Relaxed surfaces of SrMnO3 (Pnma)

Miller indices refer to the conventional cell with roughly a = 4.9 Å, b = 5.4 Å, c = 9.2 Å. A slab's termination, or an adsorbate's site, needn't be the most stable one. Unless it was free, the lattice is the bulk crystal's, which may come from another functional.

A (214) slab (32 Mn, 96 O and 32 Sr atoms), relaxed in r2SCAN+rVV10 with the first 56 atoms held:
160
Lattice="11.9434 0 0 -3.9196 12.8404 0 0 0 28.1166" pbc="T T F"
O 2.248 6.767 11.645
O 7.097 0.497 11.803
O 7.067 5.896 11.777
Sr 8.776 10.049 11.806
O 8.001 12.459 11.928
O 1.268 9.348 12.244
Sr 9.756 6.294 12.323
O 6.117 3.078 12.402
O 4.939 7.589 12.509
Sr 1.3 4.372 12.588
O 9.788 1.319 12.667
O -0.865 11.048 12.983
Sr 2.28 0.618 13.105
O 3.989 4.771 13.133
O 3.959 10.169 13.108
O 7.239 8.291 13.248
Mn -0.365 9.221 13.163
Mn 5.607 9.216 13.168
Mn 10.441 2.975 13.346
O 8.808 3.899 13.266
O 0.145 2.021 13.406
Mn 4.469 2.969 13.351
O 0.115 7.419 13.38
Sr 1.824 11.572 13.409
O 4.969 1.142 13.531
O 6.259 10.871 13.847
Sr 2.804 7.818 13.926
O -0.835 4.601 14.005
O -2.013 9.113 14.112
Sr 6.292 5.896 14.191
O 2.836 2.843 14.27
O 4.127 12.572 14.586
Sr 7.272 2.142 14.708
O 8.981 6.295 14.736
O -2.993 11.693 14.711
Mn -1.345 10.739 14.771
Mn 4.627 10.745 14.766
Mn 3.489 4.499 14.949
O 1.857 5.423 14.869
O 0.288 9.815 14.851
Sr 10.736 0.256 15.012
O 5.137 3.545 15.009
Mn 9.461 4.493 14.954
O 5.107 8.943 14.983
O 9.961 2.666 15.134
O -0.692 12.395 15.45
Sr 7.796 9.342 15.529
O 4.157 6.125 15.608
O 2.979 10.637 15.715
Sr -0.66 7.42 15.794
O 7.828 4.367 15.873
O 1.095 1.255 16.189
O 5.919 0.376 16.314
Sr 0.32 3.666 16.311
O 2.029 7.818 16.339
O 6.848 6.947 16.472
O 1.674 3.536 7.515
O 4.919 11.026 7.837
Sr 9.867 0.45 7.958
O 9.391 3.056 8.083
O 8.102 6.429 8.146
O 2.792 9.391 8.144
O -2.505 9.509 8.143
Mn 8.441 4.545 8.224
O 0.907 0.26 8.28
Mn 3.353 10.881 8.43
Mn -2.658 11.243 8.413
O 2.08 12.079 8.387
Mn 2.679 4.4 8.46
O 0.158 5.781 8.471
Sr 7 9.001 8.616
O 4.07 3.564 8.715
O 2.866 6.134 8.687
Sr -1.564 7.391 9.028
Sr -0.334 3.459 9.158
O 6.988 4.447 9.364
O 7.568 11.231 9.43
O 8.213 0.487 9.524
Sr 3.284 1.301 9.46
Mn 1.275 6.165 9.737
O 0.967 8.018 9.785
Mn 7.619 6.099 9.919
O 5.855 7.105 9.907
O 5.903 1.735 9.951
Mn 6.601 0.038 10.055
O 10.831 0.977 10.057
O 1.874 4.363 10.056
O 9.246 5.301 10.098
Sr 0.401 10.474 10.097
O -1.811 11.712 10.051
Mn -3.479 12.77 10.069
O 3.27 10.933 10.214
Sr 3.608 8.34 10.343
O 8.201 7.847 10.574
O 1.187 1.51 10.819
Sr 4.916 4.703 10.756
Sr 8.267 2.734 10.875
O -0.089 6.054 11.035
O 0.914 12.615 11.019
O 6.071 9.499 11.327
Mn 6.569 7.67 11.545
O -1.053 8.654 11.476
Sr 5.363 11.958 11.501
O -0.975 3.259 11.552
Mn 0.637 7.648 11.595
Mn 5.451 1.417 11.733
O 3.805 2.374 11.671
Mn 11.462 1.451 11.756
O 5.291 11.34 16.446
Mn -2.366 12.263 16.36
Mn 3.645 12.297 16.383
Mn 8.459 6.067 16.521
Sr 3.733 1.756 16.615
O 10.149 5.06 16.641
Mn 2.526 6.044 16.572
O -1.873 10.455 16.564
O 3.025 4.216 16.789
O 8.182 1.099 17.098
O 9.185 7.66 17.081
Sr 0.829 10.98 17.241
O 7.909 12.204 17.297
Sr 4.18 9.011 17.36
O 0.895 5.868 17.543
Sr 5.487 5.374 17.774
O 5.826 2.781 17.903
Mn 0.631 0.944 18.048
Sr 8.695 3.24 18.02
O -0.15 8.413 18.018
Mn 6.415 0.835 18.062
O 10.907 2.002 18.065
O 7.222 9.351 18.061
O -1.736 12.737 18.06
O 3.241 6.609 18.21
Mn 1.477 7.615 18.198
O 3.193 11.979 18.165
O 8.129 5.696 18.332
Mn 7.82 7.549 18.38
O 4.803 0.387 18.592
O 1.527 2.483 18.687
Sr 5.812 12.413 18.657
O 2.108 9.267 18.753
Sr -2.514 10.255 18.958
Sr -1.283 6.323 19.089
O 6.23 7.581 19.43
O 5.026 10.15 19.402
Sr 2.096 4.713 19.501
O 8.938 7.933 19.646
O 7.016 1.635 19.729
Mn -0.19 2.471 19.703
Mn 5.743 2.833 19.686
Mn 6.417 9.314 19.656
O 0.165 0.614 19.837
Mn 0.655 9.169 19.892
O -0.343 4.205 19.974
O 6.304 4.323 19.972
O 0.994 7.285 19.97
O -0.295 10.658 20.033
Sr 3.149 0.423 20.159
O 4.177 2.689 20.279
O 7.422 10.178 20.602

A (210) slab (24 Mn, 72 O and 24 Sr atoms), relaxed in r2SCAN+rVV10:
120
Lattice="9.3066 0 0 0 11.9434 0 0 0 28.8778" pbc="T T F"
O 8.58 4.295 7.938
O 5.38 10.266 7.938
O 2.214 1.606 7.994
O 2.439 7.578 7.994
O 6.255 5.259 8.431
O 7.705 11.231 8.431
Sr 5.748 0.698 8.592
Sr 8.212 6.67 8.592
Mn 7.147 3.845 8.801
Mn 6.813 9.817 8.801
Mn 2.287 0.378 9.092
Mn 2.366 6.35 9.092
O 7.825 1.967 9.386
Sr 0.798 3.205 9.444
O 6.135 7.939 9.386
Sr 3.855 9.176 9.444
O 2.978 4.678 9.672
O 1.676 10.649 9.672
O 5.572 2.986 9.856
O 8.388 8.957 9.856
O 3.783 0.017 10.044
O 0.871 5.988 10.044
O 7.711 4.249 10.483
O 6.248 10.221 10.483
O 1.563 1.065 10.592
O 3.09 7.037 10.592
Sr 5.413 5.672 10.664
Sr 8.547 11.643 10.664
Mn 7.005 2.56 10.915
Mn 6.955 8.532 10.915
Mn 2.288 5.379 11.255
Mn 2.366 11.351 11.255
O 6.278 0.905 11.544
O 7.682 6.877 11.544
Sr 3.927 2.273 11.718
Sr 0.727 8.245 11.718
O 1.539 3.797 11.873
O 3.114 9.768 11.873
O 8.447 2.072 12.131
O 5.513 8.044 12.131
O 3.73 4.924 12.346
O 0.923 10.896 12.346
O 6.229 3.207 12.598
O 7.731 9.179 12.598
O 3.073 0.138 12.853
Sr 8.48 4.722 12.853
O 1.58 6.11 12.853
Sr 5.48 10.694 12.853
Mn 6.98 1.597 13.158
Mn 6.98 7.568 13.158
Mn 2.294 4.465 13.498
Mn 2.359 10.437 13.498
O 6.249 5.912 13.805
O 7.711 11.884 13.805
Sr 0.785 1.305 13.889
Sr 3.868 7.277 13.889
O 3.025 2.829 14.071
O 1.628 8.801 14.071
O 5.509 1.081 14.279
O 8.451 7.052 14.279
O 0.855 4.003 14.599
O 3.798 9.975 14.599
O 7.679 2.255 14.806
O 6.281 8.226 14.806
Sr 5.439 3.779 14.988
Sr 8.521 9.751 14.988
O 3.058 5.144 15.073
O 1.595 11.115 15.073
Mn 6.947 0.619 15.379
Mn 7.013 6.591 15.379
Mn 2.326 3.487 15.72
Mn 2.327 9.459 15.72
Sr 3.827 0.362 16.025
O 7.727 4.946 16.025
Sr 0.826 6.334 16.025
O 6.233 10.917 16.025
O 1.576 1.877 16.28
O 3.078 7.849 16.28
O 8.384 0.16 16.532
O 5.576 6.132 16.532
O 3.794 3.012 16.747
O 0.86 8.984 16.747
O 6.192 1.287 17.005
O 7.768 7.259 17.005
Sr 8.58 2.811 17.16
Sr 5.38 8.782 17.16
O 1.624 4.179 17.333
O 3.029 10.151 17.333
Mn 7.019 5.676 17.623
Mn 6.941 11.648 17.623
Mn 2.352 2.524 17.962
Mn 2.301 8.496 17.962
Sr 3.893 5.384 18.214
Sr 0.76 11.356 18.214
O 6.217 4.019 18.286
O 7.743 9.991 18.286
O 3.058 0.835 18.395
O 1.595 6.806 18.395
O 8.436 5.068 18.833
O 5.524 11.039 18.833
O 0.919 2.098 19.021
O 3.735 8.07 19.021
O 7.631 0.406 19.206
O 6.329 6.378 19.206
Sr 5.452 1.879 19.433
Sr 8.508 7.851 19.433
O 3.172 3.117 19.492
O 1.482 9.088 19.492
Mn 6.94 4.706 19.786
Mn 7.019 10.677 19.786
Mn 2.493 1.239 20.077
Mn 2.16 7.21 20.077
Sr 1.095 4.386 20.285
Sr 3.559 10.358 20.285
O 3.052 5.796 20.446
O 1.601 11.768 20.446
O 3.927 0.789 20.94
O 6.868 3.478 20.884
O 0.727 6.761 20.94
O 7.092 9.449 20.884

A (102) slab (32 Mn, 96 O and 32 Sr atoms), relaxed in r2SCAN+rVV10 with the first 60 atoms held:
160
Lattice="10.9196 0 0 0 13.4253 0 0 0 28.8152" pbc="T T F"
O 1.365 6.885 12.206
O 6.825 6.885 12.206
Mn 1.365 5.022 12.433
Mn 6.825 5.022 12.433
Sr 1.365 0.597 12.494
Sr 6.825 0.597 12.494
Sr 4.095 7.289 12.474
Sr 9.555 7.289 12.474
O 1.365 3.129 12.622
O 6.825 3.129 12.622
O 4.095 0.881 12.886
O 9.555 0.881 12.886
Sr 4.095 3.412 13.015
Sr 9.555 3.412 13.015
Sr 1.365 10.146 13.034
Sr 6.825 10.146 13.034
Mn 4.095 12.413 13.075
Mn 9.555 12.413 13.075
O 4.095 10.55 13.302
O 9.555 10.55 13.302
O 0.107 5.378 13.781
O 2.623 5.378 13.781
O 5.567 5.378 13.781
O 8.083 5.378 13.781
Mn 1.365 6.771 14.105
Mn 6.825 6.771 14.105
O 0.107 8.132 14.408
O 2.623 8.132 14.408
O 5.567 8.132 14.408
O 8.083 8.132 14.408
O 2.837 12.79 14.454
O 5.353 12.79 14.454
O 8.297 12.79 14.454
O 10.813 12.79 14.454
Mn 4.095 0.726 14.757
Mn 9.555 0.726 14.757
O 2.837 2.119 15.081
O 5.353 2.119 15.081
O 8.297 2.119 15.081
O 10.813 2.119 15.081
O 1.365 10.372 15.559
O 6.825 10.372 15.559
Sr 1.365 4.084 15.847
Sr 6.825 4.084 15.847
Mn 1.365 8.509 15.787
Mn 6.825 8.509 15.787
Sr 4.095 10.776 15.827
Sr 9.555 10.776 15.827
O 1.365 6.616 15.975
O 6.825 6.616 15.975
O 4.095 4.368 16.24
O 9.555 4.368 16.24
Sr 1.365 0.207 16.388
Sr 6.825 0.207 16.388
Mn 4.095 2.474 16.429
Mn 9.555 2.474 16.429
Sr 4.095 6.899 16.368
Sr 9.555 6.899 16.368
O 4.095 0.611 16.656
O 9.555 0.611 16.656
O 5.412 6.153 7.74
O 10.872 6.153 7.741
O 4.971 1.495 8.03
O 10.431 1.495 8.03
O 2.838 5.693 8.147
O 8.298 5.693 8.147
O 3.315 8.468 8.087
O 8.775 8.467 8.087
Mn 3.997 6.852 8.153
Mn 9.456 6.852 8.153
O 0.383 8.935 8.665
O 5.843 8.935 8.665
O 1.724 0.038 8.844
O 7.184 0.038 8.844
Mn 0.959 1.536 8.795
Mn 6.418 1.536 8.795
O 1.605 3.134 8.79
O 7.064 3.134 8.79
Sr 4.194 3.848 9.153
Sr 9.655 3.848 9.153
Sr 1.458 10.871 9.45
Sr 6.918 10.871 9.45
Mn 4.36 9.028 9.548
Mn 9.819 9.028 9.548
O 4.164 10.94 9.516
O 9.624 10.94 9.516
Sr 1.373 6.933 9.733
Sr 6.834 6.933 9.732
O 4.242 7.147 9.912
O 9.701 7.147 9.912
Sr 3.975 0.101 9.969
Sr 9.435 0.101 9.969
O 0.36 1.766 10.445
O 5.82 1.765 10.445
O 2.996 2.134 10.751
O 8.456 2.134 10.751
Mn 1.602 3.232 10.783
Mn 7.062 3.232 10.783
O 0.199 4.604 10.993
O 5.659 4.604 10.993
O 2.833 9.351 10.993
O 8.293 9.351 10.993
O 2.687 4.709 11.103
O 8.147 4.709 11.103
O 5.348 9.353 11.173
O 10.808 9.353 11.173
Mn 4.075 10.646 11.386
Mn 9.535 10.646 11.386
O 2.792 12.064 11.713
O 5.354 12.088 11.707
O 8.252 12.064 11.713
O 10.814 12.088 11.707
O 0.099 8.839 17.138
O 5.559 8.839 17.139
O 2.638 8.862 17.139
O 8.097 8.862 17.139
Mn 1.344 10.267 17.473
Mn 6.804 10.267 17.473
O 2.9 2.806 17.846
O 8.36 2.806 17.846
O 5.394 2.878 17.775
O 10.853 2.878 17.775
O 0.039 11.556 17.779
O 2.58 11.613 17.761
O 5.499 11.556 17.779
O 8.039 11.613 17.761
Mn 4.12 4.229 18.16
Mn 9.58 4.229 18.16
O 5.325 5.717 18.386
O 10.784 5.717 18.386
O 2.728 5.469 18.524
O 8.187 5.469 18.524
O 1.238 0.399 18.867
O 6.698 0.399 18.868
Sr 1.451 7.536 18.927
Sr 6.911 7.536 18.926
Sr 3.997 0.635 19.136
Sr 9.457 0.635 19.137
Mn 1.29 12.001 19.189
Mn 6.75 12.001 19.189
O 1.334 10.037 19.331
O 6.794 10.037 19.331
Sr 4.058 10.303 19.619
Sr 9.518 10.302 19.619
Sr 1.44 3.445 19.664
Sr 6.899 3.445 19.664
Mn 4.169 5.999 19.823
Mn 9.629 5.999 19.823
O 4.302 4.116 20.037
O 9.762 4.116 20.037
O 3.907 7.747 19.972
O 9.366 7.747 19.972
O 2.658 12.285 20.41
O 8.118 12.285 20.41
O 0.049 12.323 20.511
O 5.509 12.323 20.511
Mn 1.441 0.181 20.946
Mn 6.901 0.181 20.946
O 2.313 1.659 21.103
O 7.773 1.659 21.103

A (101) slab (24 Mn, 72 O and 24 Sr atoms), relaxed in r2SCAN+rVV10 with the first 44 atoms held:
120
Lattice="10.489 0 0 0 10.9196 0 0 0 27.8102" pbc="T T F"
O 1.889 4.095 11.525
O 1.889 9.555 11.525
O 10.163 1.365 11.993
O 10.163 6.825 11.993
Mn 8.309 1.365 12.42
Mn 8.309 6.825 12.42
O 3.826 2.837 12.526
Sr 10.02 4.095 12.456
O 3.826 5.353 12.526
O 3.826 8.297 12.526
Sr 10.02 9.555 12.456
O 3.826 10.813 12.526
O 6.471 1.365 12.8
O 6.471 6.825 12.8
Mn 2.634 4.095 13.248
Sr 6.174 4.095 13.183
Mn 2.634 9.555 13.248
Sr 6.174 9.555 13.183
O 8.403 0.107 13.81
O 8.403 2.623 13.81
O 8.403 5.567 13.81
O 8.403 8.083 13.81
O 1.417 2.837 14
O 1.417 5.353 14
O 1.417 8.297 14
O 1.417 10.813 14
Sr 3.646 1.365 14.628
Mn 7.186 1.365 14.562
Sr 3.646 6.825 14.628
Mn 7.186 6.825 14.562
O 3.349 4.095 15.011
O 3.349 9.555 15.011
O 5.994 0.107 15.285
O 5.994 2.623 15.285
O 5.994 5.567 15.285
O 5.994 8.083 15.285
Sr 10.289 1.365 15.355
Mn 1.511 4.095 15.391
Sr 10.289 6.825 15.355
Mn 1.511 9.555 15.391
O 10.146 4.095 15.818
O 10.146 9.555 15.818
O 7.931 1.365 16.285
O 7.931 6.825 16.285
O 0.982 2.351 7.006
O 0.983 7.811 7.006
Mn 0.036 1.607 8.157
Mn 0.036 7.067 8.157
O 8.762 1.516 8.469
O 6.13 2.848 8.457
Sr 1.899 4.111 8.508
O 6.134 5.384 8.46
O 8.762 6.976 8.469
O 6.13 8.308 8.457
Sr 1.899 9.571 8.508
O 6.135 10.843 8.46
Sr 8.163 4.124 8.878
Sr 8.164 9.584 8.878
Mn 5.148 4.114 9.006
Mn 5.148 9.574 9.007
O 0.176 0.181 9.323
O 0.176 5.641 9.323
O 0.214 2.694 9.577
O 0.215 8.154 9.577
O 3.6 2.849 9.721
O 3.612 5.38 9.736
O 3.6 8.309 9.721
O 3.612 10.84 9.736
Sr 5.711 1.384 10.347
Mn 9.42 1.382 10.254
Sr 5.711 6.844 10.347
Mn 9.42 6.842 10.254
O 5.587 4.104 10.775
O 5.587 9.564 10.775
O 8.272 0.115 10.964
O 8.261 2.628 10.994
O 8.272 5.575 10.964
O 8.261 8.087 10.994
Mn 3.737 4.105 11.056
Mn 3.737 9.565 11.056
Sr 2.081 1.378 11.229
Sr 2.081 6.838 11.229
Sr 7.739 4.082 16.581
Sr 7.739 9.542 16.581
Mn 6.083 1.355 16.754
O 1.559 2.832 16.817
O 1.548 5.345 16.846
Mn 6.083 6.815 16.754
O 1.559 8.292 16.817
O 1.548 10.805 16.846
O 4.233 1.356 17.035
O 4.234 6.816 17.035
Sr 4.109 4.076 17.463
Sr 4.109 9.536 17.463
Mn 0.4 4.078 17.556
Mn 0.4 9.538 17.556
O 6.208 0.08 18.074
O 6.22 2.611 18.089
O 6.208 5.539 18.074
O 6.22 8.071 18.089
O 9.606 2.765 18.233
O 9.606 8.225 18.233
O 9.644 5.279 18.487
O 9.644 10.739 18.487
Mn 4.672 1.346 18.804
Mn 4.672 6.805 18.804
Sr 1.657 1.336 18.932
Sr 1.657 6.796 18.932
O 3.686 0.076 19.35
Sr 7.921 1.348 19.303
O 1.058 3.944 19.341
O 3.685 5.536 19.35
Sr 7.921 6.808 19.303
O 1.058 9.404 19.341
O 3.69 2.612 19.353
O 3.69 8.072 19.353
Mn 9.784 3.853 19.653
Mn 9.784 9.313 19.653
O 8.838 3.109 20.804
O 8.837 8.569 20.804

A (212) slab (24 Mn, 72 O and 24 Sr atoms, net moment 4 μB), relaxed in r2SCAN+rVV10 with the first 43 atoms held:
120
Lattice="10.489 0 0 2.2316 11.7331 0 0 0 27.5821" pbc="T T F"
O 6.058 10.952 11.695
Sr 2.032 3.466 11.792
O 10.634 7.941 11.892
O 3.649 7.673 11.99
Sr 10.02 0.415 12.09
O 8.225 4.662 12.187
O 5.581 6.132 12.47
O 3.826 1.56 12.616
O 10.163 3.125 12.658
Mn 2.634 0.125 12.827
Sr 6.174 0.149 12.767
Mn 3.743 5.993 12.824
O 10.634 10.283 12.812
Mn 8.309 2.969 13.055
Sr 5.878 8.813 13.113
Mn 9.418 8.837 13.052
O 3.649 10.412 13.067
O 1.889 5.837 13.221
O 8.225 7.402 13.264
O 6.471 2.83 13.409
O 3.826 4.3 13.693
Sr 2.032 8.547 13.789
O 8.403 1.289 13.889
O 1.417 1.021 13.987
Sr 10.02 5.496 14.088
O 8.225 9.743 14.184
O 5.581 11.213 14.468
O 3.826 6.641 14.613
O 10.163 8.206 14.656
O 8.403 3.631 14.81
Mn 2.634 5.206 14.825
Sr 6.174 5.23 14.764
Mn 3.743 11.074 14.822
Mn 7.186 2.185 15.05
Sr 3.646 2.161 15.11
O 1.417 3.76 15.064
Mn 8.309 8.05 15.053
O 12.378 10.918 15.219
O 5.994 0.75 15.261
O 6.471 7.911 15.407
O 3.826 9.381 15.69
Sr 10.289 1.895 15.787
O 8.403 6.37 15.887
O 11.09 3.726 7.787
O 6.224 0.542 7.939
O 5.657 9.056 8.064
O 10.527 6.326 8.413
O 2.428 11.342 8.367
Sr 1.612 1.652 8.62
O 7.769 7.671 8.643
Sr 8.17 1.848 8.781
O 6.082 2.985 8.777
Mn 10.334 4.766 8.808
Mn 5.147 1.559 8.856
Mn 6.132 7.685 8.87
O 3.66 0.142 9.081
Sr 7.956 10.208 9.056
Mn 11.699 10.442 9.147
O 10.48 9.059 9.25
O 4.046 7.507 9.318
O 8.729 4.329 9.366
O 6.016 5.967 9.653
O 3.603 2.518 9.943
Sr 4.339 10.011 9.951
O 10.368 2.276 10.133
Sr 1.763 7.033 10.147
O 10.555 11.36 10.151
O 5.596 0.985 10.514
O 10.843 4.875 10.541
O 6.108 8.241 10.602
O 1.947 9.767 10.622
Mn 3.748 0.894 10.783
Sr 8.319 6.672 10.822
Mn 4.811 6.781 10.769
Mn 9.459 3.555 10.992
Mn 10.512 9.607 11.038
Sr 5.779 3.78 11.069
O 3.607 5.347 11.06
O 1.892 0.708 11.181
O 8.102 2.315 11.306
O 8.715 9.498 11.39
O 1.403 6.104 15.958
Sr 9.994 10.629 15.977
O 5.98 3.082 16.166
O 3.345 4.6 16.476
O 3.818 11.726 16.594
O 7.94 1.561 16.7
Sr 6.339 10.273 16.739
O 8.459 8.733 16.78
Mn 2.652 10.289 16.822
Mn 1.51 4.428 16.863
Mn 6.07 1.353 17.089
Sr 3.745 7.306 17.103
Mn 7.195 7.312 17.116
O 10.105 4.256 17.213
O 5.969 5.863 17.244
O 11.91 8.854 17.313
O 4.211 1.178 17.388
Sr 10.23 6.937 17.589
O 1.725 2.771 17.763
Sr 7.707 4.072 17.857
O 11.909 11.304 17.928
O 8.498 11.455 17.894
O 6.005 8.221 18.112
O 3.376 9.837 18.516
O 1.509 5.171 18.61
O 7.976 6.58 18.59
O 6.164 2.128 18.802
Sr 4.052 4.057 18.783
Mn 10.864 3.693 18.87
Mn 12.103 9.793 18.914
Sr 1.423 0.673 18.981
Mn 5.997 6.372 19.019
Mn 4.763 0.884 19.114
O 4.274 6.395 19.256
Sr 8.123 0.7 19.412
O 9.922 2.302 19.451
O 6.242 4.798 19.678
O 3.458 0.533 20.145
O 11.248 10.24 20.261
